Relaxed structures from a DFT study of Ru(acac)3 adsorbed on amorphous Si3N4 with 4.3 NH2 and 4.3 NH per nm²

They can include metastable forms and reference structures, such as a clean host or a free molecule. Learned potentials proposed many of the starting structures, and made any amorphous part.

A slab (C15H77N92O6RuSi62, net moment 1 μB), relaxed in r2SCAN+rVV10 with the first 78 atoms held:
253
Lattice="14.8504 0 0 -0.2059 15.6823 0 0 0 33" pbc="T T F"
H 13.02 4.703 5
H 5.492 12.544 5
H 11.577 2.737 5.169
H 2.224 5.796 5.18
H 4.048 10.578 5.169
H 9.546 13.637 5.18
H 4.895 0.087 5.398
H 6.408 2.757 5.417
H 12.217 7.928 5.398
H 13.73 10.598 5.417
H 0.223 4.558 5.589
H 7.545 12.399 5.589
H 4.157 3.87 5.727
H 11.479 11.711 5.727
H 0.017 7.137 5.786
H 7.34 14.978 5.786
Si 12.192 3.86 5.898
Si 4.664 11.701 5.898
H 9.923 7.277 6.009
H 2.395 15.118 6.009
H 13.265 0.943 6.179
H 5.737 8.784 6.179
N 12.342 7.451 6.282
N 4.814 15.292 6.282
H 1.965 1.413 6.474
N 8.97 2.868 6.483
N 0.587 4.529 6.536
Si 2.178 5.07 6.478
H 9.287 9.254 6.474
N 1.441 10.709 6.483
N 7.909 12.37 6.536
Si 9.501 12.911 6.478
N 3.631 4.099 6.553
H 8.647 6.42 6.608
H 5.314 6.986 6.606
N 10.953 11.94 6.553
H 1.118 14.262 6.608
H 12.636 14.827 6.606
Si 7.124 2.7 6.714
N 10.98 4.927 6.706
Si 14.446 10.541 6.714
N 3.452 12.768 6.706
N 5.484 6.014 6.828
N 12.807 13.855 6.828
Si 10.975 6.671 6.867
Si 13.918 7.426 6.882
Si 3.447 14.512 6.867
Si 6.389 15.267 6.882
N 8.33 5.551 7.019
N 0.802 13.392 7.019
N 13.073 3.293 7.276
N 5.545 11.134 7.276
N 2.119 1.667 7.433
Si 9.514 4.366 7.401
N 9.441 9.508 7.433
Si 1.986 12.207 7.401
N 6.909 1.189 7.522
Si 13.011 1.568 7.501
N 14.232 9.03 7.522
Si 5.483 9.409 7.501
Si 4.238 5.205 7.707
Si 11.56 13.046 7.707
Si 14.318 4.451 7.774
Si 6.811 5.541 7.783
N 2.79 6.118 7.84
Si 6.79 12.292 7.774
Si 14.133 13.382 7.783
N 10.112 13.959 7.84
Si 9.845 1.893 7.914
N 6.641 3.792 7.904
Si 2.317 9.735 7.914
N 13.963 11.633 7.904
N 11.346 1.037 7.985
N 3.818 8.878 7.985
N 14.023 6.166 8.137
N 6.495 14.007 8.137
N 10.729 7.092 8.543
N 3.201 14.934 8.543
Si 3.139 1.026 8.628
N 14.386 1.173 8.563
Si 0.963 2.195 8.616
Si 10.458 8.868 8.637
N 6.859 9.004 8.555
Si 8.281 10.032 8.614
N 9.861 3.392 8.788
Si 2.899 7.545 8.836
N 2.329 11.231 8.786
Si 10.226 15.387 8.837
N 9.029 0.709 8.891
N 1.498 8.551 8.889
N 4.623 1.684 8.997
Si 5.543 3.095 9.039
N 0.451 3.793 8.995
N 11.931 9.544 9.038
Si 12.873 10.94 9.042
N 7.763 11.627 8.999
Si 7.382 1.082 9.216
Si 14.703 8.93 9.221
N 4.678 4.533 9.344
N 6.422 6.381 9.316
N 11.999 12.374 9.339
N 13.729 14.235 9.313
N 2.148 1.865 9.808
Si 13.798 6.346 9.821
N 9.459 9.701 9.809
Si 6.272 14.182 9.826
Si 14.511 0.033 9.895
Si 6.985 7.87 9.894
N 6.791 2.482 10.093
Si 11.025 6.264 10.106
N 14.109 10.326 10.1
Si 3.494 14.095 10.098
N 13.676 7.952 10.248
N 6.357 0.11 10.251
N 12.51 5.326 10.275
N 4.979 13.162 10.268
Si 10.185 3.417 10.449
Si 2.642 11.248 10.449
Si 5.723 5.366 10.511
N 3.512 7.364 10.457
Si 13.036 13.211 10.507
N 10.841 15.214 10.459
Si 4.928 1.011 10.611
Si 0.707 4.343 10.617
N 0.396 5.979 10.592
N 8.425 7.305 10.619
Si 12.263 8.87 10.642
Si 8.02 12.176 10.623
N 7.709 13.81 10.607
N 0.896 15.149 10.609
N 11.712 2.658 10.824
N 9.958 5.095 10.763
N 4.173 10.494 10.82
N 2.423 12.929 10.754
N 11.077 7.678 11.148
N 3.549 15.51 11.135
N 2.309 4.328 11.238
N 9.63 12.166 11.222
N 13.692 0.745 11.273
Si 11.94 0.946 11.275
Si 2.693 2.662 11.261
N 6.154 8.584 11.255
Si 4.403 8.782 11.265
Si 10.009 10.503 11.259
Si 12.738 3.976 11.392
N 7.165 4.749 11.38
Si 8.52 5.78 11.43
Si 5.199 11.812 11.388
N 14.479 12.593 11.356
Si 0.986 13.619 11.413
N 9.088 2.655 11.518
Si 7.448 3.065 11.54
Si 3.105 5.919 11.54
H 0.518 6.474 11.467
N 1.547 10.474 11.512
Si 10.42 13.763 11.529
H 7.847 14.269 11.505
N 4.341 2.333 11.583
N 14.403 3.466 11.577
N 11.669 10.185 11.643
Si -0.093 10.904 11.566
N 6.862 11.298 11.589
Si 2.146 0.114 11.828
Si 9.459 7.96 11.842
N 4.756 5.661 11.897
N 12.066 13.492 11.899
Si 14.698 1.885 12.224
H 9.494 2.05 12.224
Si 7.163 9.71 12.226
H 1.986 9.911 12.233
N 1.621 1.699 12.315
N 8.938 9.544 12.315
H 4.798 2.589 12.452
H 11.825 10.098 12.643
H 5.086 5.183 12.723
H 12.321 12.878 12.664
N 9.437 14.327 12.817
N 11.352 0.93 12.916
N 2.166 6.45 12.869
N 8.996 6.64 12.882
N 3.788 8.763 12.896
N 4.739 12.386 12.949
N 1.486 14.476 12.863
N 6.751 2.485 13.027
N 12.302 4.537 12.963
H 3.799 12.748 13.033
H 11.359 4.879 13.084
N 14.171 10.295 13.063
H 6.853 1.494 13.213
H 2.109 7.411 13.165
H 9.594 15.262 13.166
H 1.55 5.814 13.346
H 11.63 0.104 13.438
H 11.734 1.729 13.413
H 12.028 7.687 13.435
H 3.996 7.91 13.405
H 4.212 9.523 13.42
H 9.556 6.275 13.637
H 13.569 10.867 13.643
H 9.288 13.654 13.556
H 2.067 14.097 13.596
H 12.581 3.943 13.734
H -0.011 9.824 13.656
H 4.961 11.774 13.723
N 14.059 1.847 13.838
H 7.061 2.995 13.844
N 6.519 9.576 13.828
H 13.537 14.344 13.762
H 7.387 12.438 13.918
H 13.621 7.269 14.089
H 6.294 8.616 14.061
H 13.879 0.912 14.181
C 12.601 7.549 14.35
H 14.599 13.141 14.43
H 14.682 2.299 14.496
H 7.152 9.914 14.545
C 13.906 13.934 14.708
H 12.167 6.703 14.892
C 7.42 12.649 14.99
O 11.534 9.507 15.107
H 7.736 13.69 15.105
C 12.555 8.759 15.227
O 9.592 11.773 15.208
O 12.404 12.194 15.161
H 14.45 14.713 15.239
H 6.416 12.548 15.395
C 12.79 13.366 15.523
C 8.4 11.759 15.687
H 14.419 8.239 16.104
C 13.599 8.943 16.158
Ru 11.152 11.111 16.29
C 12.259 14.116 16.577
H 12.681 15.103 16.711
C 7.959 10.98 16.758
H 6.906 11.039 16.996
C 13.624 9.861 17.199
O 9.983 9.926 17.41
C 8.729 10.08 17.513
O 12.703 10.713 17.469
C 11.274 13.733 17.496
O 10.714 12.59 17.56
H 0.691 9.154 17.901
H 8.191 8.145 18.209
C -0.071 9.887 18.155
H 0.371 10.886 18.156
H 9.734 14.855 18.445
C 8.06 9.185 18.515
C 10.812 14.709 18.54
H 11.313 15.671 18.457
H 6.997 9.397 18.611
H 14.416 9.699 19.167
H 8.546 9.299 19.485
H 10.992 14.289 19.531

A slab (C15H77N92O6RuSi62, net moment 1 μB), relaxed in r2SCAN+rVV10 with the first 78 atoms held:
253
Lattice="14.8504 0 0 -0.2059 15.6823 0 0 0 33" pbc="T T F"
H 13.02 4.703 5
H 5.492 12.544 5
H 11.577 2.737 5.169
H 2.224 5.796 5.18
H 4.048 10.578 5.169
H 9.546 13.637 5.18
H 4.895 0.087 5.398
H 6.408 2.757 5.417
H 12.217 7.928 5.398
H 13.73 10.598 5.417
H 0.223 4.558 5.589
H 7.545 12.399 5.589
H 4.157 3.87 5.727
H 11.479 11.711 5.727
H 0.017 7.137 5.786
H 7.34 14.978 5.786
Si 12.192 3.86 5.898
Si 4.664 11.701 5.898
H 9.923 7.277 6.009
H 2.395 15.118 6.009
H 13.265 0.943 6.179
H 5.737 8.784 6.179
N 12.342 7.451 6.282
N 4.814 15.292 6.282
H 1.965 1.413 6.474
N 8.97 2.868 6.483
N 0.587 4.529 6.536
Si 2.178 5.07 6.478
H 9.287 9.254 6.474
N 1.441 10.709 6.483
N 7.909 12.37 6.536
Si 9.501 12.911 6.478
N 3.631 4.099 6.553
H 8.647 6.42 6.608
H 5.314 6.986 6.606
N 10.953 11.94 6.553
H 1.118 14.262 6.608
H 12.636 14.827 6.606
Si 7.124 2.7 6.714
N 10.98 4.927 6.706
Si 14.446 10.541 6.714
N 3.452 12.768 6.706
N 5.484 6.014 6.828
N 12.807 13.855 6.828
Si 10.975 6.671 6.867
Si 13.918 7.426 6.882
Si 3.447 14.512 6.867
Si 6.389 15.267 6.882
N 8.33 5.551 7.019
N 0.802 13.392 7.019
N 13.073 3.293 7.276
N 5.545 11.134 7.276
N 2.119 1.667 7.433
Si 9.514 4.366 7.401
N 9.441 9.508 7.433
Si 1.986 12.207 7.401
N 6.909 1.189 7.522
Si 13.011 1.568 7.501
N 14.232 9.03 7.522
Si 5.483 9.409 7.501
Si 4.238 5.205 7.707
Si 11.56 13.046 7.707
Si 14.318 4.451 7.774
Si 6.811 5.541 7.783
N 2.79 6.118 7.84
Si 6.79 12.292 7.774
Si 14.133 13.382 7.783
N 10.112 13.959 7.84
Si 9.845 1.893 7.914
N 6.641 3.792 7.904
Si 2.317 9.735 7.914
N 13.963 11.633 7.904
N 11.346 1.037 7.985
N 3.818 8.878 7.985
N 14.023 6.166 8.137
N 6.495 14.007 8.137
N 10.729 7.092 8.543
N 3.201 14.934 8.543
Si 3.141 1.026 8.626
N 14.389 1.173 8.557
Si 0.965 2.196 8.615
Si 10.46 8.868 8.632
N 6.859 9.008 8.562
Si 8.283 10.032 8.618
N 9.853 3.391 8.785
Si 2.904 7.548 8.841
N 2.319 11.236 8.786
Si 10.224 15.385 8.834
N 9.029 0.71 8.894
N 1.5 8.552 8.892
N 4.626 1.681 8.997
Si 5.543 3.095 9.038
N 0.447 3.79 8.998
N 11.942 9.532 9.007
Si 12.866 10.94 9.044
N 7.773 11.632 8.995
Si 7.382 1.083 9.216
Si 14.706 8.931 9.22
N 4.681 4.534 9.341
N 6.428 6.386 9.316
N 11.999 12.38 9.342
N 13.732 14.24 9.308
N 2.153 1.867 9.806
Si 13.807 6.343 9.826
N 9.468 9.705 9.814
Si 6.273 14.18 9.824
Si 14.515 0.038 9.889
Si 6.979 7.878 9.908
N 6.788 2.48 10.098
Si 11.029 6.261 10.106
N 14.103 10.325 10.11
Si 3.498 14.096 10.1
N 13.68 7.953 10.245
N 6.361 0.108 10.255
N 12.517 5.327 10.293
N 4.983 13.163 10.273
Si 10.181 3.412 10.441
Si 2.644 11.252 10.444
Si 5.729 5.368 10.506
N 3.523 7.373 10.46
Si 13.037 13.223 10.502
N 10.839 15.204 10.454
Si 4.931 1.013 10.613
Si 0.709 4.346 10.62
N 0.402 5.978 10.587
N 8.42 7.311 10.634
Si 12.259 8.862 10.62
Si 8.019 12.167 10.624
N 7.712 13.804 10.598
N 0.903 15.157 10.6
N 11.707 2.641 10.789
N 9.961 5.09 10.758
N 4.174 10.499 10.784
N 2.429 12.933 10.767
N 11.082 7.675 11.143
N 3.553 15.51 11.142
N 2.314 4.332 11.234
N 9.626 12.164 11.244
N 13.694 0.749 11.263
Si 11.94 0.939 11.259
Si 2.696 2.671 11.256
N 6.152 8.592 11.271
Si 4.409 8.799 11.286
Si 10.015 10.498 11.271
Si 12.727 3.952 11.381
N 7.172 4.753 11.377
Si 8.527 5.782 11.431
Si 5.203 11.789 11.374
N 14.484 12.614 11.351
Si 0.991 13.635 11.414
N 9.089 2.66 11.525
Si 7.448 3.071 11.542
Si 3.115 5.932 11.533
H 0.579 6.456 11.468
N 1.545 10.483 11.508
Si 10.419 13.757 11.536
H 7.864 14.294 11.475
N 4.341 2.333 11.585
N 14.396 3.472 11.586
N 11.669 10.181 11.596
Si -0.084 10.933 11.555
N 6.862 11.283 11.573
Si 2.144 0.127 11.824
Si 9.474 7.952 11.848
N 4.762 5.653 11.887
N 12.073 13.508 11.898
Si 14.699 1.886 12.222
H 9.491 2.027 12.207
H 1.958 9.885 12.217
N 1.621 1.71 12.31
N 8.956 9.536 12.333
Si 7.179 9.707 12.267
H 4.806 2.611 12.442
H 12.101 10.375 12.493
H 5.095 5.181 12.713
H 12.393 12.991 12.704
N 2.123 6.491 12.799
N 9.445 14.319 12.828
N 11.344 0.918 12.897
N 9.03 6.623 12.888
H 14.202 7.678 12.858
N 3.791 8.891 12.896
N 1.466 14.498 12.868
N 6.747 2.507 13.034
N 12.226 4.403 12.978
N 4.694 12.197 12.977
H 11.236 4.574 13.102
N 14.111 10.484 13.098
H 4 12.924 13.075
H 6.834 1.517 13.23
H 2.212 7.416 13.188
H 9.533 15.25 13.203
H 3.875 9.811 13.319
H 11.623 0.083 13.403
H 11.736 1.704 13.405
H 8.993 13.654 13.434
H 1.773 5.824 13.47
H 13.179 6.36 13.474
H 9.656 6.234 13.579
H 3.893 8.168 13.597
H 14.524 9.693 13.581
H 2.05 14.114 13.595
H 12.566 3.77 13.693
C 13.715 7.269 13.745
H 14.103 11.262 13.746
H 5.427 12.295 13.665
N 14.071 1.819 13.842
H 7.069 3.02 13.845
N 6.719 9.616 13.911
H 12.991 8.018 14.084
H 2.031 11.804 14.144
H 13.93 0.87 14.168
H 5.808 9.283 14.179
H 5.722 6.836 14.267
H 14.708 2.267 14.493
H 7.436 9.301 14.546
C 14.724 7.036 14.821
H 5.13 5.306 14.911
O 0.723 7.985 14.992
H 13.952 5.119 15.223
C 5.573 6.268 15.188
C 1.891 12.074 15.195
H 1.149 12.867 15.27
C 14.693 5.838 15.544
O 3.536 7.38 15.557
H 2.857 12.431 15.559
H 6.54 6.089 15.654
O 2.36 9.92 15.97
C 1.491 10.846 15.952
C 4.62 6.969 16.112
H 14.472 11.688 16.509
C 0.668 5.461 16.612
Ru 1.933 8.059 16.583
C 0.234 10.8 16.583
H 14.502 3.565 16.821
H 1.423 3.493 16.912
C 0.541 4.078 17.184
O 1.56 6.184 17.17
C 14.594 9.766 17.379
C 4.956 7.119 17.454
O 0.328 8.645 17.595
H 5.92 6.737 17.761
H 12.613 9.115 17.789
H 12.814 10.881 17.887
C 13.284 9.922 18.092
H 0.515 4.133 18.273
O 3.044 8.283 18.252
C 4.192 7.78 18.431
H 13.443 9.818 19.167
C 4.746 7.947 19.817
H 5.763 7.571 19.904
H 4.721 9.003 20.089
H 4.103 7.419 20.524

A slab (C15H77N92O6RuSi62, net moment 1 μB), relaxed in r2SCAN+rVV10 with the first 78 atoms held:
253
Lattice="14.8504 0 0 -0.2059 15.6823 0 0 0 33" pbc="T T F"
H 13.02 4.703 5
H 5.492 12.544 5
H 11.577 2.737 5.169
H 2.224 5.796 5.18
H 4.048 10.578 5.169
H 9.546 13.637 5.18
H 4.895 0.087 5.398
H 6.408 2.757 5.417
H 12.217 7.928 5.398
H 13.73 10.598 5.417
H 0.223 4.558 5.589
H 7.545 12.399 5.589
H 4.157 3.87 5.727
H 11.479 11.711 5.727
H 0.017 7.137 5.786
H 7.34 14.978 5.786
Si 12.192 3.86 5.898
Si 4.664 11.701 5.898
H 9.923 7.277 6.009
H 2.395 15.118 6.009
H 13.265 0.943 6.179
H 5.737 8.784 6.179
N 12.342 7.451 6.282
N 4.814 15.292 6.282
H 1.965 1.413 6.474
N 8.97 2.868 6.483
N 0.587 4.529 6.536
Si 2.178 5.07 6.478
H 9.287 9.254 6.474
N 1.441 10.709 6.483
N 7.909 12.37 6.536
Si 9.501 12.911 6.478
N 3.631 4.099 6.553
H 8.647 6.42 6.608
H 5.314 6.986 6.606
N 10.953 11.94 6.553
H 1.118 14.262 6.608
H 12.636 14.827 6.606
Si 7.124 2.7 6.714
N 10.98 4.927 6.706
Si 14.446 10.541 6.714
N 3.452 12.768 6.706
N 5.484 6.014 6.828
N 12.807 13.855 6.828
Si 10.975 6.671 6.867
Si 13.918 7.426 6.882
Si 3.447 14.512 6.867
Si 6.389 15.267 6.882
N 8.33 5.551 7.019
N 0.802 13.392 7.019
N 13.073 3.293 7.276
N 5.545 11.134 7.276
N 2.119 1.667 7.433
Si 9.514 4.366 7.401
N 9.441 9.508 7.433
Si 1.986 12.207 7.401
N 6.909 1.189 7.522
Si 13.011 1.568 7.501
N 14.232 9.03 7.522
Si 5.483 9.409 7.501
Si 4.238 5.205 7.707
Si 11.56 13.046 7.707
Si 14.318 4.451 7.774
Si 6.811 5.541 7.783
N 2.79 6.118 7.84
Si 6.79 12.292 7.774
Si 14.133 13.382 7.783
N 10.112 13.959 7.84
Si 9.845 1.893 7.914
N 6.641 3.792 7.904
Si 2.317 9.735 7.914
N 13.963 11.633 7.904
N 11.346 1.037 7.985
N 3.818 8.878 7.985
N 14.023 6.166 8.137
N 6.495 14.007 8.137
N 10.729 7.092 8.543
N 3.201 14.934 8.543
Si 3.141 1.027 8.626
N 14.388 1.175 8.562
Si 0.964 2.2 8.62
Si 10.46 8.867 8.629
N 6.859 9.012 8.563
Si 8.286 10.037 8.616
N 9.85 3.392 8.786
Si 2.896 7.544 8.838
N 2.332 11.233 8.788
Si 10.225 15.387 8.84
N 9.028 0.709 8.89
N 1.498 8.551 8.89
N 4.628 1.681 8.986
Si 5.54 3.095 9.037
N 0.439 3.802 9.012
N 11.94 9.531 8.995
Si 12.863 10.939 9.038
N 7.778 11.635 8.992
Si 7.383 1.086 9.217
Si 14.7 8.925 9.214
N 4.68 4.538 9.345
N 6.423 6.387 9.314
N 11.999 12.377 9.343
N 13.737 14.231 9.314
N 2.153 1.868 9.802
Si 13.798 6.338 9.82
N 9.469 9.706 9.812
Si 6.272 14.186 9.823
Si 14.51 0.036 9.898
Si 6.986 7.873 9.895
N 6.782 2.484 10.102
Si 11.031 6.257 10.099
N 14.099 10.316 10.1
Si 3.497 14.103 10.1
N 13.669 7.948 10.229
N 6.359 0.112 10.252
N 12.513 5.32 10.275
N 4.981 13.166 10.269
Si 10.179 3.408 10.442
Si 5.738 5.362 10.509
N 3.495 7.355 10.466
Si 2.655 11.258 10.451
Si 13.044 13.211 10.51
N 10.843 15.212 10.459
Si 4.934 1.022 10.61
Si 0.681 4.345 10.644
N 8.425 7.309 10.617
Si 12.257 8.862 10.61
Si 8.032 12.187 10.614
N 7.718 13.819 10.59
N 0.896 15.143 10.605
N 0.376 5.994 10.666
N 11.705 2.656 10.8
N 9.964 5.089 10.763
N 4.179 10.497 10.828
N 2.431 12.936 10.763
N 11.077 7.674 11.134
N 3.549 15.521 11.136
N 2.299 4.326 11.214
N 9.633 12.176 11.243
N 13.691 0.751 11.269
Si 11.939 0.952 11.28
Si 2.684 2.662 11.263
N 6.158 8.581 11.267
Si 4.409 8.784 11.266
Si 10.015 10.51 11.264
Si 12.713 3.96 11.406
N 7.179 4.757 11.371
Si 8.532 5.783 11.421
Si 5.212 11.82 11.391
N 14.488 12.589 11.371
Si 0.99 13.621 11.422
N 9.082 2.63 11.502
Si 7.454 3.073 11.546
Si 3.127 5.873 11.527
N 1.556 10.5 11.517
Si -0.088 10.902 11.548
Si 10.431 13.772 11.543
H 7.865 14.307 11.469
N 4.332 2.34 11.571
N 14.382 3.476 11.614
H 0.252 6.427 11.578
N 11.66 10.174 11.589
N 6.874 11.303 11.561
Si 2.138 0.119 11.82
Si 9.467 7.966 11.83
N 4.768 5.636 11.889
N 12.081 13.504 11.9
Si 14.69 1.883 12.246
Si 7.164 9.727 12.22
H 1.941 9.864 12.205
N 1.609 1.697 12.292
H 9.51 2.095 12.251
N 8.94 9.546 12.319
H 4.829 2.722 12.366
H 12.135 10.435 12.448
H 12.413 13.019 12.721
H 5.111 5.288 12.773
N 9.458 14.346 12.826
N 11.339 0.969 12.913
N 9.015 6.64 12.877
N 3.816 8.747 12.903
N 1.471 14.486 12.874
N 6.748 2.552 13.04
N 12.166 4.368 12.988
H 11.371 4.991 13.042
N 2.309 6.35 13.027
N 14.077 10.293 13.019
N 4.789 12.39 12.96
H 1.328 6.078 13.093
H 3.861 12.765 13.094
H 2.315 7.365 13.153
H 14.185 9.287 13.167
H 9.566 15.283 13.185
H 6.928 1.609 13.359
H 11.689 1.808 13.373
H 4.164 7.958 13.44
H 4.121 9.582 13.394
H 8.988 13.7 13.439
H 11.664 0.182 13.466
H 11.794 7.799 13.51
H 9.615 6.253 13.592
O 14.31 7.236 13.622
H 2.062 14.104 13.598
H 12.872 4.644 13.657
H 5.08 11.812 13.737
H 4.217 1.369 13.833
H 6.837 3.197 13.813
N 6.524 9.704 13.828
H 14.415 10.772 13.845
N 14.085 1.797 13.855
H 6.202 8.809 14.168
H 14.096 0.866 14.254
H 14.573 2.425 14.485
O 3.194 3.674 14.458
C 13.494 7.045 14.539
C 12.198 7.827 14.524
H 7.174 10.084 14.506
H 2.679 0.995 14.577
H 7.299 6.694 14.659
C 3.682 1.381 14.781
H 12.402 8.876 14.755
O 4.784 5.891 14.926
O 0.862 5.206 14.995
Ru 2.82 5.589 15.009
H 11.463 7.451 15.236
C 3.543 2.779 15.305
H 4.179 0.732 15.5
C 13.678 6.152 15.649
C 5.379 6.811 15.601
O 2.473 7.47 15.591
C 6.867 6.663 15.667
H 2.642 10.162 15.724
C -0.064 5.366 15.882
H 7.108 5.684 16.087
C 3.369 8.21 16.109
C 4.74 7.902 16.19
H 7.33 7.44 16.273
H 12.897 6.134 16.398
C 2.879 9.542 16.593
C 3.766 2.969 16.68
H 5.371 8.628 16.684
H 0.488 3.63 17.001
O 3.111 5.231 16.956
H 4.101 2.101 17.23
C 0.084 4.628 17.181
H 1.956 9.412 17.158
H 3.62 10.059 17.199
C 3.556 4.129 17.421
H 13.988 4.558 17.715
H 0.806 5.159 17.806
C 3.814 4.139 18.9
H 4.49 4.959 19.145
H 4.238 3.2 19.25
H 2.878 4.328 19.431
